Relaxed surfaces of HfPb2O6 (P42/mnm)

Miller indices refer to the conventional cell with roughly a = 4.9 Å, c = 10.0 Å. A slab's termination, or an adsorbate's site, needn't be the most stable one. Unless it was free, the lattice is the bulk crystal's, which may come from another functional.

A (110) slab with H added as an adsorbate (1 H, 6 Hf, 36 O and 12 Pb atoms, net moment 1 μB), relaxed in r2SCAN with the first 18 atoms held:
55
Lattice="6.9701 0 0 0 10.0462 0 0 0 24.7711" pbc="T T F"
O 0.003 0.003 6.25
O 0.008 3.412 6.388
O 6.944 6.639 6.387
O 4.735 1.618 7.432
O 2.141 5.028 7.424
O 4.818 5.024 7.421
O 2.221 8.428 7.437
O 2.207 1.621 7.513
Pb 6.959 1.664 7.518
Hf 6.965 5.026 7.51
O 4.748 8.437 7.507
Pb 6.965 8.387 7.518
Pb 3.478 3.346 7.681
Pb 3.484 6.706 7.681
Hf 3.473 0.003 7.793
O 6.962 0.003 9.041
O 6.945 3.385 9.018
O 0.006 6.666 9.018
O 3.485 0.001 9.722
O 3.498 3.432 9.796
O 3.472 6.622 9.796
Hf 6.968 0.003 11.1
Pb 3.474 1.72 11.129
Pb 6.955 3.378 11.123
O 1.432 5.018 11.117
O 5.528 5.037 11.142
Pb 0.007 6.675 11.122
Pb 3.488 8.331 11.13
O 1.368 8.478 11.147
O 1.358 1.587 11.153
O 5.593 1.571 11.161
Hf 3.478 5.028 11.197
O 5.602 8.467 11.166
O 3.456 0.001 12.493
O 3.479 3.405 12.5
O 3.458 6.65 12.502
O 0.007 3.422 13.238
O 0.028 6.634 13.236
O 0.016 0.003 13.288
Hf 3.511 0.003 14.428
Pb 0.004 1.713 14.662
Pb 3.478 3.334 14.66
Pb 3.488 6.725 14.665
Pb 0.018 8.341 14.657
O 4.813 8.508 14.732
O 2.185 1.521 14.845
O 4.799 1.547 14.787
Hf 0.001 5.027 14.781
O 4.849 5.019 14.842
O 2.124 5.035 14.862
O 2.193 8.548 14.903
O 0.02 3.38 15.891
O 6.962 6.677 15.886
O 6.873 10.044 16.123
H 0.667 10.034 16.715

A (110) slab with H added as an adsorbate (1 H, 6 Hf, 36 O and 12 Pb atoms, net moment 1 μB), relaxed in r2SCAN with the first 18 atoms held:
55
Lattice="6.9701 0 0 0 10.0462 0 0 0 24.7711" pbc="T T F"
O 0.003 0.003 6.25
O 0.008 3.412 6.388
O 6.944 6.639 6.387
O 4.735 1.618 7.432
O 2.141 5.028 7.424
O 4.818 5.024 7.421
O 2.221 8.428 7.437
O 2.207 1.621 7.513
Pb 6.959 1.664 7.518
Hf 6.965 5.026 7.51
O 4.748 8.437 7.507
Pb 6.965 8.387 7.518
Pb 3.478 3.346 7.681
Pb 3.484 6.706 7.681
Hf 3.473 0.003 7.793
O 6.962 0.003 9.041
O 6.945 3.385 9.018
O 0.006 6.666 9.018
O 3.483 10.035 9.72
O 3.5 3.441 9.791
O 3.474 6.629 9.799
Hf 6.968 0.007 11.103
O 1.36 1.591 11.136
O 5.592 1.575 11.148
Pb 3.474 1.716 11.098
Pb 6.957 3.38 11.118
O 1.434 5.018 11.117
O 5.529 5.037 11.142
Pb 0.008 6.676 11.125
Hf 3.48 5.047 11.203
Pb 3.488 8.325 11.163
O 1.368 8.482 11.156
O 5.603 8.471 11.173
O 3.458 0.02 12.489
O 3.48 3.395 12.472
O 3.461 6.641 12.534
O 0.01 3.413 13.23
O 0.031 6.629 13.24
O 0.011 0.032 13.284
Hf 3.513 0.003 14.424
Pb 3.478 3.319 14.597
Pb 0.003 1.719 14.663
Pb 3.491 6.705 14.75
Pb 0.018 8.344 14.651
O 4.839 8.568 14.72
O 2.206 1.582 14.836
O 4.777 1.601 14.796
O 2.114 4.923 14.842
O 4.864 4.91 14.825
Hf 0.001 5 14.778
O 2.165 8.615 14.887
O 0.021 3.361 15.912
O 0.001 6.659 15.866
O 6.876 0.018 16.12
H 0.678 0.029 16.698

A (110) slab with H added as an adsorbate (1 H, 6 Hf, 36 O and 12 Pb atoms, net moment 1 μB), relaxed in r2SCAN with the first 18 atoms held:
55
Lattice="6.9701 0 0 0 10.0462 0 0 0 24.7711" pbc="T T F"
O 0.003 0.003 6.25
O 0.008 3.412 6.388
O 6.944 6.639 6.387
O 4.735 1.618 7.432
O 2.141 5.028 7.424
O 4.818 5.024 7.421
O 2.221 8.428 7.437
O 2.207 1.621 7.513
Pb 6.959 1.664 7.518
Hf 6.965 5.026 7.51
O 4.748 8.437 7.507
Pb 6.965 8.387 7.518
Pb 3.478 3.346 7.681
Pb 3.484 6.706 7.681
Hf 3.473 0.003 7.793
O 6.962 0.003 9.041
O 6.945 3.385 9.018
O 0.006 6.666 9.018
O 3.478 10.04 9.722
O 3.492 3.45 9.789
O 3.468 6.621 9.798
O 1.351 1.602 11.142
O 5.593 1.588 11.142
Pb 3.47 1.718 11.092
Pb 6.952 3.358 11.135
Pb 0.003 6.678 11.135
O 1.373 8.466 11.116
O 5.59 8.454 11.121
Hf 6.963 10.034 11.114
O 1.418 4.999 11.189
O 5.538 5.017 11.193
Hf 3.477 5.056 11.191
Pb 3.484 8.333 11.172
O 3.489 3.403 12.445
O 3.472 0.036 12.496
O 3.467 6.644 12.529
O 6.967 10.028 13.198
O 6.955 3.381 13.328
O 0.004 6.692 13.265
Hf 3.475 0.047 14.44
Pb 6.957 1.656 14.629
Pb 3.475 3.366 14.554
Hf 6.961 5.145 14.684
Pb 3.477 6.75 14.741
O 2.189 1.663 14.765
O 4.755 1.663 14.811
O 4.871 4.947 14.797
O 2.082 4.952 14.803
Pb 6.963 8.478 14.808
O 2.163 8.605 14.81
O 4.798 8.603 14.753
O 6.951 6.687 15.887
O 6.958 0.147 16.046
O 6.967 3.455 15.992
H 0.045 3.319 16.94

A (110) slab (6 Hf, 36 O and 12 Pb atoms), relaxed in r2SCAN with the first 18 atoms held:
54
Lattice="6.9701 0 0 0 10.0462 0 0 0 24.7711" pbc="T T F"
O 0.003 0.003 6.25
O 0.008 3.412 6.388
O 6.944 6.639 6.387
O 4.735 1.618 7.432
O 2.141 5.028 7.424
O 4.818 5.024 7.421
O 2.221 8.428 7.437
O 2.207 1.621 7.513
Pb 6.959 1.664 7.518
Hf 6.965 5.026 7.51
O 4.748 8.437 7.507
Pb 6.965 8.387 7.518
Pb 3.478 3.346 7.681
Pb 3.484 6.706 7.681
Hf 3.473 0.003 7.793
O 6.962 0.003 9.041
O 6.945 3.385 9.018
O 0.006 6.666 9.018
O 3.479 0.002 9.723
O 3.497 3.421 9.79
O 3.468 6.63 9.79
Hf 6.962 0.002 11.133
O 1.369 1.585 11.132
O 5.576 1.573 11.134
Pb 3.469 1.706 11.134
Pb 6.95 3.373 11.133
O 1.432 5.013 11.125
Hf 3.478 5.025 11.133
O 5.525 5.038 11.144
Pb 0.009 6.678 11.133
Pb 3.487 8.345 11.133
O 1.381 8.482 11.132
O 5.588 8.461 11.134
O 3.484 0.002 12.545
O 3.482 3.42 12.478
O 3.45 6.63 12.478
O 6.95 0.002 13.225
O 6.956 3.384 13.249
O 0.024 6.666 13.249
Hf 3.515 0.001 14.475
Pb 3.455 3.345 14.586
Pb 3.458 6.705 14.586
Pb 6.965 1.663 14.748
Pb 0.001 8.385 14.748
O 4.749 8.409 14.742
O 2.208 1.595 14.763
O 4.734 1.643 14.828
O 4.805 5.023 14.836
Hf 6.944 5.025 14.757
O 2.222 8.455 14.848
O 2.128 5.025 14.851
O 0.024 3.411 15.879
O 6.959 6.638 15.88
O 6.896 0.001 16.014
